Relaxed structures from a DFT study of Sn on Mo's site at the 1/2⟨111⟩ edge dislocation in Mo (Im-3m)

They can include metastable forms and reference structures, such as a clean host or a free molecule. Learned potentials proposed many of the starting structures, and made any amorphous part.

The defect in the dipole's cell (Mo608Sn), relaxed in PBEsol with the first 430 atoms held:
609
Lattice="39.4671 0 0 0.48 30.9928 -2.5555 0 0 7.6665" pbc="T T T"
Mo 0.737 15.525 -1.279
Mo 19.166 15.548 -1.276
Mo 3.352 15.666 -1.283
Mo 16.553 15.688 -1.271
Mo 5.978 15.79 -1.285
Mo 13.926 15.808 -1.269
Mo 8.623 15.868 -1.281
Mo 11.278 15.875 -1.274
Mo 0.596 20.058 -1.292
Mo 3.249 20.169 -1.292
Mo 16.651 20.191 -1.264
Mo 5.921 20.255 -1.288
Mo 8.605 20.305 -1.281
Mo 11.294 20.31 -1.274
Mo 13.979 20.27 -1.267
Mo 39.84 24.508 -1.276
Mo 3.116 24.606 -1.279
Mo 16.776 24.633 -1.279
Mo 5.853 24.684 -1.278
Mo 8.585 24.732 -1.278
Mo 11.314 24.739 -1.277
Mo 14.043 24.704 -1.277
Mo 36.798 28.696 -1.271
Mo 39.632 28.833 -1.274
Mo 19.711 28.874 -1.284
Mo 2.982 28.958 -1.275
Mo 16.897 29.002 -1.282
Mo 5.782 29.067 -1.276
Mo 8.563 29.141 -1.276
Mo 14.105 29.103 -1.283
Mo 11.332 29.156 -1.281
Mo 7.921 9.15 -0.061
Mo 0.536 0.027 -0.001
Mo 17.433 0.123 -0.001
Mo 3.369 0.162 -0.002
Mo 6.193 0.287 -0.003
Mo 14.602 0.259 -0.001
Mo 8.998 0.365 -0.001
Mo 11.792 0.355 -0.001
Mo 26 4.092 0.002
Mo 28.751 4.053 -0.001
Mo 31.499 4.063 -0.003
Mo 34.255 4.121 -0.004
Mo 23.237 4.174 0.003
Mo 37.024 4.211 -0.005
Mo 0.342 4.321 -0.009
Mo 20.457 4.281 0.006
Mo 3.151 4.448 -0.015
Mo 17.654 4.41 0.012
Mo 6.005 4.602 -0.018
Mo 14.806 4.567 0.015
Mo 11.882 4.737 0
Mo 8.942 4.756 -0.001
Mo 26.061 8.509 -0.007
Mo 28.769 8.474 -0.003
Mo 31.477 8.481 0.001
Mo 34.185 8.527 0.005
Mo 23.36 8.578 -0.009
Mo 36.887 8.604 0.007
Mo 20.668 8.673 -0.008
Mo 39.581 8.703 0.005
Mo 2.783 8.817 0
Mo 17.996 8.785 -0.003
Mo 15.368 8.926 0.015
Mo 5.402 8.957 -0.021
Mo 10.372 9.237 0.008
Mo 36.768 13.08 0.011
Mo 20.845 13.179 -0.012
Mo 39.395 13.207 0.009
Mo 2.541 13.349 0.006
Mo 18.233 13.32 -0.008
Mo 5.145 13.5 0.004
Mo 15.631 13.474 -0.004
Mo 7.76 13.626 0.002
Mo 13.021 13.609 -0.001
Mo 10.391 13.67 0
Mo 39.271 17.75 -0.011
Mo 2.426 17.883 -0.013
Mo 5.066 17.995 -0.012
Mo 15.719 17.981 0.014
Mo 7.724 18.072 -0.007
Mo 10.396 18.096 0.002
Mo 13.065 18.064 0.01
Mo 39.064 22.264 -0.007
Mo 2.286 22.367 -0.008
Mo 15.813 22.448 0.007
Mo 4.986 22.452 -0.007
Mo 7.693 22.509 -0.004
Mo 10.401 22.529 0.001
Mo 13.109 22.507 0.004
Mo 38.8 26.642 0.008
Mo 2.124 26.756 0.004
Mo 4.898 26.854 0.002
Mo 7.657 26.924 0.001
Mo 10.407 26.95 0
Mo 13.156 26.926 -0.003
Mo 15.914 26.857 -0.004
Mo 35.763 30.797 -0.001
Mo 21.696 30.924 -0.001
Mo 38.594 30.931 -0.001
Mo 12.836 9.119 0.058
Mo 4.847 6.682 1.25
Mo 7.726 6.818 1.226
Mo 30.587 1.847 1.276
Mo 25.041 1.926 1.281
Mo 27.819 1.855 1.279
Mo 33.362 1.905 1.274
Mo 22.242 2.038 1.281
Mo 36.157 2.006 1.274
Mo 38.969 2.127 1.272
Mo 19.421 2.17 1.283
Mo 2.33 2.26 1.269
Mo 16.58 2.319 1.285
Mo 5.179 2.408 1.269
Mo 8.033 2.543 1.271
Mo 13.721 2.477 1.281
Mo 10.875 2.571 1.279
Mo 25.12 6.316 1.276
Mo 27.85 6.268 1.276
Mo 30.578 6.262 1.276
Mo 33.309 6.298 1.277
Mo 22.385 6.396 1.278
Mo 36.044 6.367 1.277
Mo 19.643 6.496 1.283
Mo 38.785 6.46 1.275
Mo 2.066 6.567 1.267
Mo 16.886 6.612 1.296
Mo 14.068 6.742 1.31
Mo 11.056 6.852 1.3
Mo 27.882 10.699 1.27
Mo 30.571 10.69 1.277
Mo 33.258 10.725 1.284
Mo 22.534 10.842 1.262
Mo 25.2 10.752 1.264
Mo 35.934 10.801 1.29
Mo 38.594 10.906 1.29
Mo 1.764 11.03 1.288
Mo 19.887 10.957 1.265
Mo 17.268 11.093 1.27
Mo 4.369 11.178 1.281
Mo 14.681 11.264 1.281
Mo 6.945 11.353 1.271
Mo 12.107 11.42 1.286
Mo 9.524 11.462 1.274
Mo 38.463 15.43 1.279
Mo 1.608 15.573 1.275
Mo 17.425 15.642 1.284
Mo 4.225 15.71 1.271
Mo 6.857 15.822 1.271
Mo 14.804 15.772 1.287
Mo 9.509 15.879 1.276
Mo 12.163 15.86 1.284
Mo 1.477 20.097 1.264
Mo 4.138 20.201 1.263
Mo 14.872 20.248 1.29
Mo 6.814 20.276 1.27
Mo 9.502 20.311 1.276
Mo 12.19 20.302 1.284
Mo 1.288 24.542 1.279
Mo 4.029 24.635 1.277
Mo 6.765 24.704 1.276
Mo 9.495 24.739 1.278
Mo 12.223 24.732 1.278
Mo 14.953 24.684 1.278
Mo 37.745 28.743 1.284
Mo 1.106 28.876 1.282
Mo 3.917 28.997 1.28
Mo 17.833 28.961 1.272
Mo 6.712 29.097 1.28
Mo 12.255 29.145 1.275
Mo 15.033 29.074 1.272
Mo 9.486 29.154 1.278
Mo 37.95 4.246 2.55
Mo 1.275 4.361 2.545
Mo 4.096 4.495 2.539
Mo 6.971 4.659 2.537
Mo 26.964 8.493 2.55
Mo 21.564 8.639 2.547
Mo 24.26 8.552 2.547
Mo 6.254 9.014 2.521
Mo 8.748 9.203 2.507
Mo 19.102 13.271 2.546
Mo 0.676 17.796 2.544
Mo 3.303 17.923 2.542
Mo 5.95 18.025 2.544
Mo 0.491 22.3 2.548
Mo 3.185 22.398 2.547
Mo 5.887 22.475 2.549
Mo 1.48 0.072 2.554
Mo 18.378 0.075 2.554
Mo 4.312 0.206 2.554
Mo 15.544 0.216 2.554
Mo 7.13 0.321 2.553
Mo 12.727 0.331 2.556
Mo 9.93 0.373 2.554
Mo 24.16 4.143 2.558
Mo 26.917 4.074 2.557
Mo 29.666 4.051 2.554
Mo 32.417 4.078 2.552
Mo 35.176 4.148 2.552
Mo 21.386 4.243 2.561
Mo 18.592 4.365 2.566
Mo 15.761 4.51 2.57
Mo 12.871 4.684 2.567
Mo 9.923 4.78 2.555
Mo 29.671 8.472 2.554
Mo 32.38 8.492 2.558
Mo 35.087 8.55 2.561
Mo 37.787 8.635 2.562
Mo 1.008 8.739 2.56
Mo 18.882 8.746 2.551
Mo 3.665 8.86 2.552
Mo 16.235 8.876 2.562
Mo 13.665 9.045 2.599
Mo 11.18 9.222 2.593
Mo 35.006 13.008 2.566
Mo 37.646 13.12 2.566
Mo 0.801 13.253 2.564
Mo 3.409 13.399 2.561
Mo 16.498 13.422 2.551
Mo 6.015 13.547 2.559
Mo 13.892 13.569 2.553
Mo 8.635 13.652 2.557
Mo 11.269 13.661 2.556
Mo 16.6 17.945 2.569
Mo 13.952 18.041 2.567
Mo 8.614 18.086 2.55
Mo 11.287 18.092 2.56
Mo 16.712 22.421 2.562
Mo 8.596 22.52 2.553
Mo 11.304 22.526 2.557
Mo 14.012 22.491 2.56
Mo 39.732 26.682 2.562
Mo 3.05 26.791 2.558
Mo 16.837 26.826 2.55
Mo 5.819 26.882 2.557
Mo 8.574 26.938 2.556
Mo 11.323 26.948 2.554
Mo 14.074 26.907 2.552
Mo 36.706 30.841 2.555
Mo 39.539 30.976 2.555
Mo 28.742 1.844 3.833
Mo 25.969 1.896 3.836
Mo 31.511 1.86 3.83
Mo 34.292 1.935 3.829
Mo 23.177 1.997 3.836
Mo 37.092 2.045 3.829
Mo 20.364 2.124 3.837
Mo 0.443 2.17 3.827
Mo 3.277 2.308 3.824
Mo 17.53 2.267 3.84
Mo 14.674 2.425 3.839
Mo 6.132 2.458 3.825
Mo 8.98 2.568 3.826
Mo 11.822 2.555 3.837
Mo 26.031 6.296 3.831
Mo 28.759 6.262 3.831
Mo 31.488 6.269 3.831
Mo 34.22 6.318 3.832
Mo 23.297 6.366 3.832
Mo 36.957 6.397 3.832
Mo 0.233 6.494 3.828
Mo 20.558 6.461 3.835
Mo 2.987 6.605 3.816
Mo 17.809 6.572 3.845
Mo 5.788 6.724 3.801
Mo 8.73 6.847 3.791
Mo 26.093 10.73 3.821
Mo 28.778 10.691 3.827
Mo 31.467 10.697 3.834
Mo 34.152 10.747 3.842
Mo 23.421 10.809 3.817
Mo 36.823 10.834 3.845
Mo 20.767 10.916 3.819
Mo 39.476 10.945 3.845
Mo 18.138 11.045 3.824
Mo 2.636 11.076 3.842
Mo 5.231 11.236 3.833
Mo 15.54 11.203 3.832
Mo 7.805 11.399 3.826
Mo 12.967 11.376 3.841
Mo 10.387 11.468 3.835
Mo 36.719 15.337 3.837
Mo 39.334 15.478 3.833
Mo 2.48 15.62 3.828
Mo 18.296 15.595 3.837
Mo 15.679 15.732 3.841
Mo 5.101 15.752 3.825
Mo 7.739 15.848 3.828
Mo 13.045 15.837 3.841
Mo 10.394 15.881 3.835
Mo 39.184 20.016 3.82
Mo 2.362 20.134 3.819
Mo 5.028 20.23 3.821
Mo 15.762 20.221 3.846
Mo 7.709 20.293 3.827
Mo 10.398 20.313 3.834
Mo 13.085 20.288 3.841
Mo 38.925 24.473 3.838
Mo 2.202 24.575 3.833
Mo 4.942 24.661 3.832
Mo 7.675 24.72 3.832
Mo 10.405 24.741 3.833
Mo 13.133 24.72 3.833
Mo 15.864 24.66 3.832
Mo 38.689 28.789 3.839
Mo 2.045 28.918 3.836
Mo 18.771 28.919 3.827
Mo 4.851 29.034 3.835
Mo 15.964 29.04 3.828
Mo 7.638 29.122 3.835
Mo 13.179 29.128 3.829
Mo 10.409 29.159 3.832
Mo 15.018 6.695 3.86
Mo 12.106 6.833 3.881
Mo 19.324 0.027 5.11
Mo 2.425 0.117 5.11
Mo 5.254 0.248 5.109
Mo 16.488 0.17 5.109
Mo 8.065 0.348 5.109
Mo 13.663 0.298 5.111
Mo 10.86 0.369 5.109
Mo 25.081 4.116 5.113
Mo 27.834 4.061 5.111
Mo 30.582 4.054 5.108
Mo 33.335 4.097 5.107
Mo 22.313 4.207 5.115
Mo 36.099 4.179 5.106
Mo 19.526 4.322 5.119
Mo 38.878 4.283 5.103
Mo 2.211 4.403 5.099
Mo 5.047 4.546 5.093
Mo 16.71 4.458 5.126
Mo 13.843 4.626 5.127
Mo 7.948 4.712 5.099
Mo 10.895 4.772 5.108
Mo 25.16 8.528 5.103
Mo 27.866 8.482 5.106
Mo 30.574 8.474 5.11
Mo 33.283 8.508 5.114
Mo 22.462 8.607 5.102
Mo 35.988 8.576 5.117
Mo 19.774 8.708 5.104
Mo 38.685 8.668 5.117
Mo 1.898 8.776 5.114
Mo 17.114 8.829 5.112
Mo 4.54 8.907 5.101
Mo 14.512 8.981 5.139
Mo 7.095 9.082 5.061
Mo 9.574 9.234 5.087
Mo 35.888 13.042 5.121
Mo 19.972 13.224 5.099
Mo 38.521 13.163 5.121
Mo 1.672 13.3 5.119
Mo 4.277 13.45 5.115
Mo 17.365 13.37 5.104
Mo 14.762 13.523 5.107
Mo 6.886 13.59 5.114
Mo 12.146 13.64 5.111
Mo 9.513 13.667 5.112
Mo 38.4 17.703 5.101
Mo 1.55 17.84 5.099
Mo 17.478 17.906 5.124
Mo 4.184 17.96 5.098
Mo 14.837 18.013 5.123
Mo 6.836 18.051 5.101
Mo 9.504 18.094 5.109
Mo 12.177 18.081 5.118
Mo 1.388 22.334 5.103
Mo 4.085 22.426 5.103
Mo 6.79 22.494 5.105
Mo 9.499 22.527 5.11
Mo 12.207 22.519 5.113
Mo 14.913 22.471 5.117
Mo 37.864 26.6 5.121
Mo 1.196 26.72 5.116
Mo 3.974 26.824 5.113
Mo 17.761 26.792 5.105
Mo 6.739 26.905 5.112
Mo 9.491 26.947 5.111
Mo 12.239 26.94 5.108
Mo 14.993 26.884 5.107
Mo 34.821 30.755 5.111
Mo 37.65 30.886 5.111
Mo 20.75 30.972 5.11
Mo 12.011 9.179 5.168
Mo 6.746 6.771 6.35
Mo 29.665 1.842 6.388
Mo 26.895 1.872 6.391
Mo 32.435 1.88 6.385
Mo 24.11 1.959 6.391
Mo 35.223 1.969 6.385
Mo 21.304 2.08 6.392
Mo 38.03 2.085 6.383
Mo 1.385 2.214 6.382
Mo 18.477 2.218 6.394
Mo 4.227 2.357 6.38
Mo 15.628 2.372 6.396
Mo 7.084 2.505 6.384
Mo 12.77 2.521 6.391
Mo 9.927 2.575 6.386
Mo 24.209 6.34 6.387
Mo 26.94 6.28 6.386
Mo 29.668 6.26 6.387
Mo 32.398 6.281 6.387
Mo 35.132 6.341 6.387
Mo 21.472 6.427 6.389
Mo 37.871 6.428 6.387
Mo 1.149 6.53 6.381
Mo 18.727 6.533 6.397
Mo 3.913 6.644 6.367
Mo 15.956 6.653 6.412
Mo 13.098 6.794 6.433
Mo 9.837 6.851 6.375
Mo 26.987 10.712 6.378
Mo 29.674 10.688 6.385
Mo 32.363 10.709 6.392
Mo 24.31 10.779 6.374
Mo 35.044 10.772 6.399
Mo 21.649 10.878 6.373
Mo 37.71 10.868 6.401
Mo 0.888 10.987 6.401
Mo 19.011 11 6.377
Mo 3.505 11.125 6.396
Mo 16.403 11.146 6.383
Mo 6.089 11.297 6.385
Mo 13.826 11.325 6.396
Mo 8.665 11.438 6.381
Mo 11.248 11.452 6.396
Mo 37.592 15.383 6.391
Mo 29.673 19.543 -1.27
Mo 27.086 19.593 -1.281
Mo 32.269 19.598 -1.257
Mo 24.507 19.773 -1.286
Mo 34.842 19.767 -1.276
Mo 21.92 19.945 -1.276
Mo 37.439 19.925 -1.287
Mo 19.297 20.08 -1.267
Mo 25.061 24.298 -1.309
Mo 22.263 24.427 -1.299
Mo 37.089 24.399 -1.262
Mo 19.513 24.541 -1.284
Mo 28.258 28.449 -1.283
Mo 31.105 28.443 -1.272
Mo 25.404 28.571 -1.284
Mo 33.95 28.551 -1.27
Mo 22.548 28.728 -1.286
Mo 28.051 24.247 -1.244
Mo 31.346 24.15 -1.224
Mo 34.294 24.283 -1.244
Mo 26.388 21.927 -0.088
Mo 28.785 12.906 -0.007
Mo 31.459 12.917 0.004
Mo 23.47 13.048 -0.017
Mo 26.12 12.958 -0.013
Mo 34.122 12.976 0.009
Mo 28.806 17.334 -0.001
Mo 26.176 17.424 -0.008
Mo 31.428 17.358 0.001
Mo 34.056 17.454 0
Mo 23.568 17.565 -0.003
Mo 36.662 17.603 -0.005
Mo 20.964 17.722 0.004
Mo 18.35 17.86 0.011
Mo 28.889 21.814 -0.016
Mo 33.814 21.992 0.037
Mo 23.82 22.115 -0.02
Mo 36.409 22.142 0.008
Mo 21.181 22.254 -0.004
Mo 18.502 22.36 0.008
Mo 30.174 26.244 0.007
Mo 27.215 26.327 -0.003
Mo 33.113 26.351 0.017
Mo 24.322 26.482 -0.02
Mo 35.985 26.51 0.017
Mo 21.485 26.633 -0.015
Mo 18.688 26.757 -0.008
Mo 30.145 30.632 0
Mo 27.347 30.671 -0.001
Mo 32.947 30.685 0.002
Mo 24.53 30.783 -0.003
Mo 31.316 21.797 0.095
Mo 26.02 24.256 1.238
Mo 27.908 15.144 1.27
Mo 30.566 15.116 1.278
Mo 25.265 15.216 1.266
Mo 33.214 15.183 1.285
Mo 35.846 15.293 1.284
Mo 22.645 15.352 1.269
Mo 20.033 15.495 1.275
Mo 30.542 19.548 1.292
Mo 27.959 19.565 1.264
Mo 25.369 19.712 1.261
Mo 33.125 19.651 1.29
Mo 35.7 19.825 1.275
Mo 22.791 19.896 1.276
Mo 20.176 20.038 1.285
Mo 38.309 19.972 1.266
Mo 17.536 20.156 1.29
Mo 29.126 24.182 1.279
Mo 32.368 24.196 1.327
Mo 35.233 24.321 1.307
Mo 23.193 24.388 1.25
Mo 38.009 24.435 1.286
Mo 20.428 24.504 1.267
Mo 17.688 24.605 1.275
Mo 29.205 28.439 1.278
Mo 26.355 28.529 1.277
Mo 32.05 28.472 1.283
Mo 34.901 28.598 1.284
Mo 23.498 28.676 1.269
Mo 20.655 28.827 1.27
Mo 27.174 21.855 2.412
Mo 27.008 12.933 2.545
Mo 24.352 13.016 2.539
Mo 21.717 13.132 2.541
Mo 27.048 17.379 2.546
Mo 37.53 17.653 2.547
Mo 24.674 22.057 2.501
Mo 22.061 22.21 2.549
Mo 25.284 26.425 2.535
Mo 22.426 26.586 2.538
Mo 19.617 26.718 2.546
Mo 29.677 12.905 2.552
Mo 32.35 12.928 2.562
Mo 29.679 17.328 2.555
Mo 32.309 17.38 2.556
Mo 24.444 17.524 2.552
Mo 34.926 17.503 2.553
Mo 21.832 17.666 2.555
Mo 19.223 17.817 2.564
Mo 29.663 21.775 2.588
Mo 32.132 21.866 2.625
Mo 34.664 22.048 2.579
Mo 37.292 22.185 2.552
Mo 19.399 22.327 2.557
Mo 28.214 26.265 2.562
Mo 31.164 26.266 2.558
Mo 34.08 26.409 2.574
Mo 36.927 26.557 2.569
Mo 28.284 30.648 2.556
Mo 31.079 30.642 2.557
Mo 25.474 30.737 2.553
Mo 33.885 30.719 2.557
Mo 22.644 30.874 2.554
Mo 28.794 15.125 3.828
Mo 31.447 15.137 3.837
Mo 26.145 15.188 3.821
Mo 34.094 15.212 3.841
Mo 23.515 15.303 3.822
Mo 20.903 15.447 3.828
Mo 28.834 19.517 3.818
Mo 31.413 19.567 3.847
Mo 26.244 19.673 3.819
Mo 33.983 19.71 3.841
Mo 23.645 19.827 3.82
Mo 36.569 19.877 3.825
Mo 21.05 19.994 3.839
Mo 18.415 20.118 3.844
Mo 26.993 24.208 3.777
Mo 30.343 24.166 3.829
Mo 24.123 24.344 3.794
Mo 21.346 24.466 3.82
Mo 18.598 24.575 3.827
Mo 30.155 28.431 3.837
Mo 27.306 28.479 3.83
Mo 33.001 28.506 3.839
Mo 24.449 28.623 3.827
Mo 35.853 28.649 3.841
Mo 21.6 28.778 3.826
Mo 33.343 24.24 3.876
Mo 36.169 24.361 3.852
Sn 28.032 21.908 5.013
Mo 25.423 21.98 5.046
Mo 27.896 12.919 5.103
Mo 30.569 12.907 5.111
Mo 25.235 12.984 5.096
Mo 33.236 12.952 5.12
Mo 22.594 13.093 5.094
Mo 27.925 17.349 5.109
Mo 30.562 17.332 5.114
Mo 33.185 17.413 5.113
Mo 25.302 17.462 5.102
Mo 22.7 17.618 5.108
Mo 35.795 17.553 5.107
Mo 20.095 17.769 5.117
Mo 35.549 22.098 5.121
Mo 22.916 22.159 5.096
Mo 38.175 22.224 5.108
Mo 20.279 22.291 5.113
Mo 17.612 22.392 5.116
Mo 29.202 26.244 5.109
Mo 32.143 26.303 5.132
Mo 26.24 26.364 5.091
Mo 23.373 26.535 5.092
Mo 35.036 26.461 5.128
Mo 20.548 26.677 5.099
Mo 29.214 30.635 5.111
Mo 26.412 30.7 5.109
Mo 32.012 30.657 5.112
Mo 23.588 30.826 5.109
Mo 30.598 21.742 5.169
Mo 33.014 21.921 5.17
Mo 29.679 15.12 6.388
Mo 27.025 15.16 6.378
Mo 32.333 15.155 6.394
Mo 24.392 15.264 6.377
Mo 34.971 15.251 6.396
Mo 21.773 15.397 6.382
